Relaxed structures from a DFT study of these cases:
- a 2-atom Sb cluster on Ta(110)
- a single Sb adatom on Ta(110)
- a 3-atom Sb cluster on Ta(110)
- a 4-atom Sb cluster on Ta(110)
- a 5-atom Sb cluster on Ta(110)
- a 6-atom Sb cluster on Ta(110)

They can include metastable forms and reference structures, such as a clean host or a free molecule. Learned potentials proposed many of the starting structures, and made any amorphous part.

A slab (SbTa96), relaxed in r2SCAN+rVV10 with the first 48 atoms held:
97
Lattice="11.4114 -8.0691 0 7.6076 10.7588 0 0 0 25.5" pbc="T T F"
Ta 7.608 -5.379 2
Ta 10.46 -5.379 2
Ta 3.804 -2.69 2
Ta 6.657 -2.69 2
Ta 9.51 -2.69 2
Ta 12.362 -2.69 2
Ta 0 0 2
Ta 2.853 0 2
Ta 5.706 0 2
Ta 8.559 0 2
Ta 11.411 0 2
Ta 14.264 0 2
Ta 1.902 2.69 2
Ta 4.755 2.69 2
Ta 7.608 2.69 2
Ta 10.46 2.69 2
Ta 13.313 2.69 2
Ta 16.166 2.69 2
Ta 3.804 5.379 2
Ta 6.657 5.379 2
Ta 9.51 5.379 2
Ta 12.362 5.379 2
Ta 5.706 8.069 2
Ta 8.559 8.069 2
Ta 9.51 -6.724 4.329
Ta 5.706 -4.035 4.329
Ta 8.559 -4.035 4.329
Ta 11.411 -4.035 4.329
Ta 1.902 -1.345 4.329
Ta 4.755 -1.345 4.329
Ta 7.608 -1.345 4.329
Ta 10.46 -1.345 4.329
Ta 13.313 -1.345 4.329
Ta 0.951 1.345 4.329
Ta 3.804 1.345 4.329
Ta 6.657 1.345 4.329
Ta 9.51 1.345 4.329
Ta 12.362 1.345 4.329
Ta 15.215 1.345 4.329
Ta 2.853 4.035 4.329
Ta 5.706 4.035 4.329
Ta 8.559 4.035 4.329
Ta 11.411 4.035 4.329
Ta 14.264 4.035 4.329
Ta 4.755 6.724 4.329
Ta 7.608 6.724 4.329
Ta 10.46 6.724 4.329
Ta 6.657 9.414 4.329
Ta 7.61 -5.376 6.643
Ta 9.507 -2.693 6.643
Ta 12.36 -2.692 6.646
Ta 15.212 -2.686 6.632
Ta 8.558 -0.003 6.646
Ta 11.412 0 6.637
Ta 14.264 0 6.634
Ta 17.113 0.002 6.633
Ta 4.762 2.7 6.621
Ta 7.613 2.688 6.633
Ta 10.461 2.689 6.634
Ta 13.313 2.689 6.638
Ta 16.167 2.693 6.646
Ta 6.657 5.38 6.629
Ta 9.513 5.376 6.633
Ta 12.365 5.381 6.646
Ta 8.552 8.059 6.622
Ta 11.405 -8.06 6.655
Ta 10.459 -5.378 6.654
Ta 13.303 -5.376 6.655
Ta 3.815 -2.693 6.656
Ta 6.659 -2.691 6.654
Ta 2.853 0 6.68
Ta 5.713 -0.009 6.655
Ta 9.492 -6.701 8.894
Ta 5.734 -4.043 8.894
Ta 8.559 -4.035 8.878
Ta 11.383 -4.026 8.894
Ta 14.239 -3.998 8.87
Ta 7.625 -1.369 8.894
Ta 4.75 -1.341 8.925
Ta 10.474 -1.327 8.863
Ta 13.322 -1.343 8.872
Ta 16.159 -1.34 8.863
Ta 0.957 1.341 8.925
Ta 6.7 1.332 8.87
Ta 12.363 1.345 8.877
Ta 15.216 1.337 8.872
Ta 9.509 1.354 8.872
Ta 18.025 1.356 8.871
Ta 3.878 1.45 8.886
Ta 5.713 4.044 8.863
Ta 8.565 4.03 8.863
Ta 11.403 4.032 8.872
Ta 14.252 4.016 8.863
Ta 7.601 6.715 8.863
Ta 10.487 6.688 8.871
Ta 9.435 9.309 8.886
Sb 2.855 -0.002 10.998

A slab (SbTa96), relaxed in RPBE with the first 48 atoms held:
97
Lattice="11.5673 -8.1793 0 7.7115 10.9058 0 0 0 25.8483" pbc="T T F"
Ta 7.712 -5.453 2.027
Ta 10.603 -5.452 2.027
Ta 3.856 -2.727 2.027
Ta 6.748 -2.727 2.027
Ta 9.64 -2.727 2.027
Ta 12.531 -2.727 2.027
Ta 0 0 2.027
Ta 2.892 0 2.027
Ta 5.784 0 2.027
Ta 8.676 0 2.027
Ta 11.567 0 2.027
Ta 14.459 0 2.027
Ta 1.928 2.727 2.027
Ta 4.82 2.727 2.027
Ta 7.712 2.727 2.027
Ta 10.603 2.727 2.027
Ta 13.495 2.727 2.027
Ta 16.387 2.727 2.027
Ta 3.856 5.452 2.027
Ta 6.748 5.452 2.027
Ta 9.64 5.452 2.027
Ta 12.531 5.452 2.027
Ta 5.784 8.179 2.027
Ta 8.676 8.179 2.027
Ta 9.64 -6.816 4.388
Ta 5.784 -4.09 4.388
Ta 8.676 -4.09 4.388
Ta 11.567 -4.09 4.388
Ta 1.928 -1.363 4.388
Ta 4.82 -1.363 4.388
Ta 7.712 -1.363 4.388
Ta 10.603 -1.363 4.388
Ta 13.495 -1.363 4.388
Ta 0.964 1.363 4.388
Ta 3.856 1.363 4.388
Ta 6.748 1.363 4.388
Ta 9.64 1.363 4.388
Ta 12.531 1.363 4.388
Ta 15.423 1.363 4.388
Ta 2.892 4.09 4.388
Ta 5.784 4.09 4.388
Ta 8.676 4.09 4.388
Ta 11.567 4.09 4.388
Ta 14.459 4.09 4.388
Ta 4.82 6.816 4.388
Ta 7.712 6.816 4.388
Ta 10.603 6.816 4.388
Ta 6.748 9.542 4.388
Ta 7.713 -5.451 6.738
Ta 10.601 -5.451 6.745
Ta 6.75 -2.728 6.745
Ta 9.638 -2.729 6.738
Ta 12.528 -2.729 6.74
Ta 15.419 -2.723 6.726
Ta 8.674 -0.003 6.74
Ta 11.568 0.001 6.732
Ta 14.459 0 6.728
Ta 17.346 0.003 6.726
Ta 4.826 2.735 6.716
Ta 7.716 2.724 6.726
Ta 10.603 2.727 6.728
Ta 13.495 2.726 6.732
Ta 16.388 2.73 6.74
Ta 9.644 5.449 6.727
Ta 6.748 5.453 6.724
Ta 12.534 5.455 6.74
Ta 8.67 8.171 6.716
Ta 11.562 -8.171 6.75
Ta 13.485 -5.45 6.75
Ta 3.866 -2.729 6.75
Ta 2.892 0 6.773
Ta 5.79 -0.009 6.75
Ta 9.628 -6.792 9.002
Ta 5.81 -4.092 9.002
Ta 8.675 -4.09 8.994
Ta 11.54 -4.087 9.002
Ta 14.435 -4.058 8.988
Ta 4.807 -1.355 9.041
Ta 7.723 -1.387 9.002
Ta 13.503 -1.362 8.985
Ta 16.38 -1.358 8.979
Ta 10.617 -1.344 8.981
Ta 0.977 1.354 9.041
Ta 6.786 1.351 8.988
Ta 9.637 1.371 8.985
Ta 12.531 1.363 8.992
Ta 15.425 1.356 8.985
Ta 18.277 1.375 8.987
Ta 3.925 1.462 9.013
Ta 5.789 4.098 8.975
Ta 8.683 4.085 8.979
Ta 11.559 4.089 8.985
Ta 14.445 4.07 8.98
Ta 7.706 6.808 8.976
Ta 10.628 6.784 8.987
Ta 9.57 9.444 9.014
Sb 2.892 0 11.171

A slab (SbTa96), relaxed in PBEsol with the first 48 atoms held:
97
Lattice="11.3674 -8.038 0 7.5783 10.7173 0 0 0 25.4016" pbc="T T F"
Ta 7.579 -5.358 1.992
Ta 10.42 -5.358 1.992
Ta 3.789 -2.68 1.992
Ta 6.631 -2.68 1.992
Ta 9.473 -2.68 1.992
Ta 12.314 -2.68 1.992
Ta 0 0 1.992
Ta 2.842 0 1.992
Ta 5.684 0 1.992
Ta 8.526 0 1.992
Ta 11.367 0 1.992
Ta 14.209 0 1.992
Ta 1.895 2.68 1.992
Ta 4.737 2.68 1.992
Ta 7.579 2.68 1.992
Ta 10.42 2.68 1.992
Ta 13.262 2.68 1.992
Ta 16.104 2.68 1.992
Ta 3.789 5.358 1.992
Ta 6.631 5.358 1.992
Ta 9.473 5.358 1.992
Ta 12.314 5.358 1.992
Ta 5.684 8.038 1.992
Ta 8.526 8.038 1.992
Ta 9.473 -6.698 4.312
Ta 5.684 -4.019 4.312
Ta 8.526 -4.019 4.312
Ta 11.367 -4.019 4.312
Ta 1.895 -1.34 4.312
Ta 4.737 -1.34 4.312
Ta 7.579 -1.34 4.312
Ta 10.42 -1.34 4.312
Ta 13.262 -1.34 4.312
Ta 0.947 1.34 4.312
Ta 3.789 1.34 4.312
Ta 6.631 1.34 4.312
Ta 9.473 1.34 4.312
Ta 12.314 1.34 4.312
Ta 15.156 1.34 4.312
Ta 2.842 4.019 4.312
Ta 5.684 4.019 4.312
Ta 8.526 4.019 4.312
Ta 11.367 4.019 4.312
Ta 14.209 4.019 4.312
Ta 4.737 6.698 4.312
Ta 7.579 6.698 4.312
Ta 10.42 6.698 4.312
Ta 6.631 9.378 4.312
Ta 11.36 -8.026 6.631
Ta 7.58 -5.356 6.62
Ta 10.418 -5.357 6.628
Ta 13.249 -5.356 6.631
Ta 3.803 -2.682 6.631
Ta 6.633 -2.681 6.628
Ta 9.471 -2.682 6.62
Ta 12.312 -2.681 6.621
Ta 15.152 -2.676 6.608
Ta 5.691 -0.012 6.631
Ta 8.525 -0.003 6.621
Ta 11.367 0 6.615
Ta 14.209 0 6.609
Ta 17.047 0.004 6.607
Ta 4.742 2.687 6.597
Ta 7.583 2.676 6.608
Ta 10.42 2.679 6.609
Ta 13.262 2.679 6.615
Ta 16.105 2.683 6.621
Ta 6.631 5.359 6.603
Ta 9.478 5.356 6.608
Ta 12.318 5.361 6.621
Ta 8.52 8.03 6.597
Ta 2.842 0 6.653
Ta 8.526 -4.019 8.846
Ta 14.185 -3.988 8.836
Ta 10.431 -1.324 8.833
Ta 13.269 -1.339 8.835
Ta 16.097 -1.335 8.827
Ta 6.668 1.327 8.836
Ta 9.471 1.347 8.836
Ta 12.315 1.34 8.842
Ta 15.158 1.333 8.835
Ta 3.86 1.44 8.848
Ta 17.961 1.352 8.836
Ta 5.691 4.029 8.825
Ta 8.532 4.014 8.827
Ta 11.36 4.018 8.836
Ta 14.198 4.003 8.834
Ta 7.571 6.688 8.825
Ta 10.445 6.668 8.836
Ta 9.402 9.278 8.849
Ta 9.459 -6.676 8.854
Ta 5.709 -4.025 8.854
Ta 11.342 -4.013 8.853
Ta 7.592 -1.362 8.854
Ta 4.729 -1.334 8.894
Ta 0.955 1.334 8.894
Sb 2.843 0 10.967

A slab (Sb2Ta96), relaxed in r2SCAN+rVV10 with the first 48 atoms held:
98
Lattice="11.4114 -8.0691 0 7.6076 10.7588 0 0 0 25.5" pbc="T T F"
Ta 7.608 -5.379 2
Ta 10.46 -5.379 2
Ta 3.804 -2.69 2
Ta 6.657 -2.69 2
Ta 9.51 -2.69 2
Ta 12.362 -2.69 2
Ta 0 0 2
Ta 2.853 0 2
Ta 5.706 0 2
Ta 8.559 0 2
Ta 11.411 0 2
Ta 14.264 0 2
Ta 1.902 2.69 2
Ta 4.755 2.69 2
Ta 7.608 2.69 2
Ta 10.46 2.69 2
Ta 13.313 2.69 2
Ta 16.166 2.69 2
Ta 3.804 5.379 2
Ta 6.657 5.379 2
Ta 9.51 5.379 2
Ta 12.362 5.379 2
Ta 5.706 8.069 2
Ta 8.559 8.069 2
Ta 9.51 -6.724 4.329
Ta 5.706 -4.035 4.329
Ta 8.559 -4.035 4.329
Ta 11.411 -4.035 4.329
Ta 1.902 -1.345 4.329
Ta 4.755 -1.345 4.329
Ta 7.608 -1.345 4.329
Ta 10.46 -1.345 4.329
Ta 13.313 -1.345 4.329
Ta 0.951 1.345 4.329
Ta 3.804 1.345 4.329
Ta 6.657 1.345 4.329
Ta 9.51 1.345 4.329
Ta 12.362 1.345 4.329
Ta 15.215 1.345 4.329
Ta 2.853 4.035 4.329
Ta 5.706 4.035 4.329
Ta 8.559 4.035 4.329
Ta 11.411 4.035 4.329
Ta 14.264 4.035 4.329
Ta 4.755 6.724 4.329
Ta 7.608 6.724 4.329
Ta 10.46 6.724 4.329
Ta 6.657 9.414 4.329
Ta 10.46 -5.38 6.633
Ta 3.801 -2.684 6.629
Ta 6.66 -2.696 6.629
Ta 9.513 -2.696 6.638
Ta 12.366 -2.688 6.649
Ta 0 0.001 6.633
Ta 2.851 0.005 6.629
Ta 5.696 -0.012 6.611
Ta 8.566 -0.015 6.647
Ta 17.113 -0.002 6.649
Ta 1.905 2.692 6.645
Ta 16.164 2.687 6.645
Ta 9.503 5.394 6.647
Ta 12.372 5.391 6.611
Ta 15.217 5.374 6.629
Ta 8.555 8.075 6.638
Ta 15.215 -2.686 6.654
Ta 11.422 -0.006 6.66
Ta 14.264 -0.003 6.653
Ta 4.753 2.697 6.655
Ta 7.606 2.698 6.688
Ta 10.462 2.682 6.688
Ta 13.316 2.683 6.656
Ta 6.646 5.386 6.66
Ta 9.507 -6.717 8.88
Ta 11.402 -4.056 8.868
Ta 5.714 -4.038 8.861
Ta 8.558 -4.044 8.869
Ta 14.247 -4.026 8.886
Ta 7.625 -1.402 8.884
Ta 10.501 -1.391 8.881
Ta 13.338 -1.355 8.899
Ta 1.903 -1.335 8.869
Ta 4.747 -1.342 8.861
Ta 16.142 -1.334 8.9
Ta 6.587 1.236 8.883
Ta 0.954 1.337 8.88
Ta 9.458 1.254 8.941
Ta 12.352 1.345 8.917
Ta 15.232 1.336 8.885
Ta 3.776 1.354 8.88
Ta 18.077 1.366 8.867
Ta 5.716 4.035 8.917
Ta 14.292 4.026 8.879
Ta 8.61 4.126 8.941
Ta 11.481 4.144 8.884
Ta 7.567 6.771 8.881
Ta 10.444 6.782 8.884
Sb 7.507 2.64 11.091
Sb 10.56 2.74 11.091

A slab (Sb2Ta96), relaxed in RPBE with the first 48 atoms held:
98
Lattice="11.5673 -8.1793 0 7.7115 10.9058 0 0 0 25.8483" pbc="T T F"
Ta 7.712 -5.453 2.027
Ta 10.603 -5.452 2.027
Ta 3.856 -2.727 2.027
Ta 6.748 -2.727 2.027
Ta 9.64 -2.727 2.027
Ta 12.531 -2.727 2.027
Ta 0 0 2.027
Ta 2.892 0 2.027
Ta 5.784 0 2.027
Ta 8.676 0 2.027
Ta 11.567 0 2.027
Ta 14.459 0 2.027
Ta 1.928 2.727 2.027
Ta 4.82 2.727 2.027
Ta 7.712 2.727 2.027
Ta 10.603 2.727 2.027
Ta 13.495 2.727 2.027
Ta 16.387 2.727 2.027
Ta 3.856 5.452 2.027
Ta 6.748 5.452 2.027
Ta 9.64 5.452 2.027
Ta 12.531 5.452 2.027
Ta 5.784 8.179 2.027
Ta 8.676 8.179 2.027
Ta 9.64 -6.816 4.388
Ta 5.784 -4.09 4.388
Ta 8.676 -4.09 4.388
Ta 11.567 -4.09 4.388
Ta 1.928 -1.363 4.388
Ta 4.82 -1.363 4.388
Ta 7.712 -1.363 4.388
Ta 10.603 -1.363 4.388
Ta 13.495 -1.363 4.388
Ta 0.964 1.363 4.388
Ta 3.856 1.363 4.388
Ta 6.748 1.363 4.388
Ta 9.64 1.363 4.388
Ta 12.531 1.363 4.388
Ta 15.423 1.363 4.388
Ta 2.892 4.09 4.388
Ta 5.784 4.09 4.388
Ta 8.676 4.09 4.388
Ta 11.567 4.09 4.388
Ta 14.459 4.09 4.388
Ta 4.82 6.816 4.388
Ta 7.712 6.816 4.388
Ta 10.603 6.816 4.388
Ta 6.748 9.542 4.388
Ta 10.603 -5.454 6.724
Ta 3.853 -2.721 6.72
Ta 6.751 -2.732 6.72
Ta 9.643 -2.731 6.729
Ta 12.534 -2.724 6.741
Ta 0.001 0.001 6.724
Ta 2.891 0.005 6.721
Ta 5.774 -0.01 6.701
Ta 8.681 -0.013 6.737
Ta 14.459 -0.002 6.743
Ta 1.931 2.729 6.737
Ta 4.82 2.733 6.746
Ta 13.495 2.72 6.746
Ta 16.384 2.724 6.737
Ta 15.424 5.447 6.721
Ta 3.856 5.455 6.743
Ta 9.635 5.466 6.737
Ta 12.541 5.463 6.702
Ta 5.781 8.177 6.741
Ta 8.672 8.184 6.729
Ta 11.575 -0.004 6.751
Ta 7.711 2.733 6.778
Ta 10.604 2.72 6.779
Ta 6.74 5.457 6.751
Ta 9.638 -6.809 8.99
Ta 5.791 -4.096 8.97
Ta 8.676 -4.098 8.979
Ta 11.559 -4.112 8.978
Ta 14.447 -4.078 8.993
Ta 1.928 -1.354 8.979
Ta 4.812 -1.357 8.97
Ta 7.726 -1.415 8.991
Ta 10.64 -1.401 8.988
Ta 13.518 -1.365 9.007
Ta 16.364 -1.361 9.007
Ta 6.682 1.26 9.005
Ta 0.966 1.356 8.989
Ta 3.832 1.373 8.989
Ta 12.508 1.369 9.029
Ta 15.435 1.352 8.993
Ta 18.323 1.385 8.978
Ta 5.807 4.084 9.029
Ta 14.483 4.08 8.989
Ta 11.633 4.192 9.005
Ta 7.675 6.854 8.989
Ta 10.589 6.868 8.991
Ta 9.581 1.28 9.064
Ta 8.733 4.173 9.064
Sb 7.607 2.675 11.257
Sb 10.707 2.778 11.257

A slab (Sb2Ta96), relaxed in PBEsol with the first 48 atoms held:
98
Lattice="11.3674 -8.038 0 7.5783 10.7173 0 0 0 25.4016" pbc="T T F"
Ta 7.579 -5.358 1.992
Ta 10.42 -5.358 1.992
Ta 3.789 -2.68 1.992
Ta 6.631 -2.68 1.992
Ta 9.473 -2.68 1.992
Ta 12.314 -2.68 1.992
Ta 0 0 1.992
Ta 2.842 0 1.992
Ta 5.684 0 1.992
Ta 8.526 0 1.992
Ta 11.367 0 1.992
Ta 14.209 0 1.992
Ta 1.895 2.68 1.992
Ta 4.737 2.68 1.992
Ta 7.579 2.68 1.992
Ta 10.42 2.68 1.992
Ta 13.262 2.68 1.992
Ta 16.104 2.68 1.992
Ta 3.789 5.358 1.992
Ta 6.631 5.358 1.992
Ta 9.473 5.358 1.992
Ta 12.314 5.358 1.992
Ta 5.684 8.038 1.992
Ta 8.526 8.038 1.992
Ta 9.473 -6.698 4.312
Ta 5.684 -4.019 4.312
Ta 8.526 -4.019 4.312
Ta 11.367 -4.019 4.312
Ta 1.895 -1.34 4.312
Ta 4.737 -1.34 4.312
Ta 7.579 -1.34 4.312
Ta 10.42 -1.34 4.312
Ta 13.262 -1.34 4.312
Ta 0.947 1.34 4.312
Ta 3.789 1.34 4.312
Ta 6.631 1.34 4.312
Ta 9.473 1.34 4.312
Ta 12.314 1.34 4.312
Ta 15.156 1.34 4.312
Ta 2.842 4.019 4.312
Ta 5.684 4.019 4.312
Ta 8.526 4.019 4.312
Ta 11.367 4.019 4.312
Ta 14.209 4.019 4.312
Ta 4.737 6.698 4.312
Ta 7.579 6.698 4.312
Ta 10.42 6.698 4.312
Ta 6.631 9.378 4.312
Ta 10.42 -5.359 6.606
Ta 3.786 -2.673 6.602
Ta 6.634 -2.685 6.602
Ta 9.476 -2.685 6.611
Ta 12.318 -2.677 6.622
Ta 15.156 -2.676 6.627
Ta 0.001 0.001 6.606
Ta 2.84 0.005 6.602
Ta 5.674 -0.011 6.584
Ta 8.533 -0.015 6.62
Ta 11.378 -0.006 6.633
Ta 14.209 -0.003 6.626
Ta 17.047 -0.002 6.622
Ta 1.897 2.682 6.618
Ta 4.734 2.687 6.629
Ta 13.264 2.672 6.629
Ta 16.101 2.677 6.618
Ta 6.621 5.365 6.633
Ta 9.466 5.373 6.62
Ta 12.324 5.37 6.584
Ta 15.159 5.354 6.602
Ta 8.522 8.044 6.611
Ta 7.577 2.687 6.661
Ta 10.422 2.672 6.661
Ta 9.471 -6.691 8.844
Ta 5.692 -4.022 8.825
Ta 8.524 -4.028 8.832
Ta 11.358 -4.04 8.831
Ta 14.192 -4.01 8.849
Ta 7.595 -1.397 8.847
Ta 10.46 -1.386 8.844
Ta 1.896 -1.33 8.832
Ta 4.728 -1.337 8.825
Ta 6.561 1.231 8.846
Ta 0.95 1.332 8.844
Ta 3.761 1.349 8.843
Ta 15.174 1.331 8.849
Ta 18.008 1.361 8.831
Ta 14.237 4.01 8.843
Ta 11.437 4.128 8.847
Ta 7.538 6.744 8.844
Ta 10.404 6.756 8.847
Ta 13.287 -1.35 8.863
Ta 16.079 -1.329 8.863
Ta 9.421 1.249 8.904
Ta 12.304 1.34 8.881
Ta 5.694 4.02 8.881
Ta 8.576 4.11 8.904
Sb 7.478 2.63 11.045
Sb 10.519 2.73 11.046

A slab (Sb3Ta96), relaxed in r2SCAN+rVV10 with the first 48 atoms held:
99
Lattice="11.4114 -8.0691 0 7.6076 10.7588 0 0 0 25.5" pbc="T T F"
Ta 7.608 -5.379 2
Ta 10.46 -5.379 2
Ta 3.804 -2.69 2
Ta 6.657 -2.69 2
Ta 9.51 -2.69 2
Ta 12.362 -2.69 2
Ta 0 0 2
Ta 2.853 0 2
Ta 5.706 0 2
Ta 8.559 0 2
Ta 11.411 0 2
Ta 14.264 0 2
Ta 1.902 2.69 2
Ta 4.755 2.69 2
Ta 7.608 2.69 2
Ta 10.46 2.69 2
Ta 13.313 2.69 2
Ta 16.166 2.69 2
Ta 3.804 5.379 2
Ta 6.657 5.379 2
Ta 9.51 5.379 2
Ta 12.362 5.379 2
Ta 5.706 8.069 2
Ta 8.559 8.069 2
Ta 9.51 -6.724 4.329
Ta 5.706 -4.035 4.329
Ta 8.559 -4.035 4.329
Ta 11.411 -4.035 4.329
Ta 1.902 -1.345 4.329
Ta 4.755 -1.345 4.329
Ta 7.608 -1.345 4.329
Ta 10.46 -1.345 4.329
Ta 13.313 -1.345 4.329
Ta 0.951 1.345 4.329
Ta 3.804 1.345 4.329
Ta 6.657 1.345 4.329
Ta 9.51 1.345 4.329
Ta 12.362 1.345 4.329
Ta 15.215 1.345 4.329
Ta 2.853 4.035 4.329
Ta 5.706 4.035 4.329
Ta 8.559 4.035 4.329
Ta 11.411 4.035 4.329
Ta 14.264 4.035 4.329
Ta 4.755 6.724 4.329
Ta 7.608 6.724 4.329
Ta 10.46 6.724 4.329
Ta 6.657 9.414 4.329
Ta 10.46 -5.38 6.626
Ta 13.309 -5.379 6.634
Ta 3.809 -2.683 6.622
Ta 6.66 -2.692 6.626
Ta 9.511 -2.694 6.634
Ta 2.849 0.002 6.626
Ta 5.697 -0.012 6.602
Ta 8.562 -0.011 6.644
Ta 4.744 2.689 6.644
Ta 19.014 2.691 6.625
Ta 12.373 5.391 6.615
Ta 15.218 5.375 6.625
Ta 8.566 8.083 6.615
Ta 12.365 -2.687 6.652
Ta 15.21 -2.682 6.658
Ta 11.421 -0.003 6.658
Ta 14.262 -0.003 6.666
Ta 17.107 0 6.656
Ta 7.612 2.696 6.691
Ta 10.464 2.683 6.688
Ta 13.316 2.68 6.656
Ta 16.161 2.683 6.652
Ta 6.649 5.38 6.688
Ta 9.511 5.382 6.671
Ta 9.518 -6.713 8.879
Ta 12.355 -6.732 8.873
Ta 11.4 -4.051 8.868
Ta 5.711 -4.034 8.866
Ta 8.554 -4.044 8.873
Ta 14.214 -4.028 8.867
Ta 7.619 -1.388 8.884
Ta 10.484 -1.39 8.867
Ta 1.901 -1.34 8.865
Ta 4.758 -1.34 8.858
Ta 13.314 -1.344 8.919
Ta 6.577 1.233 8.888
Ta 3.76 1.341 8.884
Ta 9.455 1.27 8.935
Ta 12.352 1.345 8.921
Ta 15.203 1.327 8.911
Ta 18.051 1.387 8.866
Ta 5.654 3.958 8.934
Ta 14.31 4.032 8.866
Ta 11.487 4.128 8.886
Ta 4.758 6.715 8.921
Ta 7.67 6.827 8.886
Ta 10.504 6.785 8.909
Ta 8.601 4.095 9.001
Sb 10.582 2.734 11.094
Sb 6.658 5.509 11.095
Sb 7.488 2.521 11.187

A slab (Sb3Ta96), relaxed in r2SCAN+rVV10 with the first 48 atoms held:
99
Lattice="11.4114 -8.0691 0 7.6076 10.7588 0 0 0 25.5" pbc="T T F"
Ta 7.608 -5.379 2
Ta 10.46 -5.379 2
Ta 3.804 -2.69 2
Ta 6.657 -2.69 2
Ta 9.51 -2.69 2
Ta 12.362 -2.69 2
Ta 0 0 2
Ta 2.853 0 2
Ta 5.706 0 2
Ta 8.559 0 2
Ta 11.411 0 2
Ta 14.264 0 2
Ta 1.902 2.69 2
Ta 4.755 2.69 2
Ta 7.608 2.69 2
Ta 10.46 2.69 2
Ta 13.313 2.69 2
Ta 16.166 2.69 2
Ta 3.804 5.379 2
Ta 6.657 5.379 2
Ta 9.51 5.379 2
Ta 12.362 5.379 2
Ta 5.706 8.069 2
Ta 8.559 8.069 2
Ta 9.51 -6.724 4.329
Ta 5.706 -4.035 4.329
Ta 8.559 -4.035 4.329
Ta 11.411 -4.035 4.329
Ta 1.902 -1.345 4.329
Ta 4.755 -1.345 4.329
Ta 7.608 -1.345 4.329
Ta 10.46 -1.345 4.329
Ta 13.313 -1.345 4.329
Ta 0.951 1.345 4.329
Ta 3.804 1.345 4.329
Ta 6.657 1.345 4.329
Ta 9.51 1.345 4.329
Ta 12.362 1.345 4.329
Ta 15.215 1.345 4.329
Ta 2.853 4.035 4.329
Ta 5.706 4.035 4.329
Ta 8.559 4.035 4.329
Ta 11.411 4.035 4.329
Ta 14.264 4.035 4.329
Ta 4.755 6.724 4.329
Ta 7.608 6.724 4.329
Ta 10.46 6.724 4.329
Ta 6.657 9.414 4.329
Ta 10.469 -5.386 6.649
Ta 3.802 -2.686 6.632
Ta 6.65 -2.683 6.638
Ta 0.003 0 6.636
Ta 2.852 0.003 6.639
Ta 5.693 0.006 6.65
Ta 11.425 -0.006 6.65
Ta 14.265 -0.003 6.639
Ta 17.114 0 6.636
Ta 10.467 2.684 6.638
Ta 13.315 2.686 6.632
Ta 16.17 2.687 6.621
Ta 6.649 5.386 6.649
Ta 9.518 5.393 6.6
Ta 12.362 5.379 6.62
Ta 15.207 5.366 6.6
Ta 8.555 8.072 6.621
Ta 9.52 -2.689 6.68
Ta 12.372 -2.694 6.652
Ta 8.559 0 6.7
Ta 1.905 2.692 6.659
Ta 4.745 2.694 6.652
Ta 7.597 2.689 6.68
Ta 3.801 5.378 6.659
Ta 8.477 -4.159 8.864
Ta 11.422 -4.049 8.908
Ta 13.356 -1.371 8.877
Ta 4.703 -1.33 8.886
Ta 16.147 -1.316 8.885
Ta 0.97 1.316 8.885
Ta 12.414 1.33 8.886
Ta 3.762 1.371 8.878
Ta 15.231 1.363 8.856
Ta 2.853 4.035 8.925
Ta 5.696 4.05 8.908
Ta 11.457 4.037 8.87
Ta 14.271 4.032 8.859
Ta 17.141 3.996 8.879
Ta 8.64 4.159 8.864
Ta 10.454 6.727 8.859
Ta 13.268 6.722 8.87
Ta 7.583 6.763 8.879
Ta 6.657 9.414 8.88
Ta 9.494 9.396 8.856
Ta 7.55 -1.446 8.951
Ta 10.523 -1.264 8.95
Ta 6.594 1.264 8.95
Ta 9.568 1.446 8.951
Sb 9.583 -2.921 11.065
Sb 7.535 2.921 11.065
Sb 8.559 0 11.159
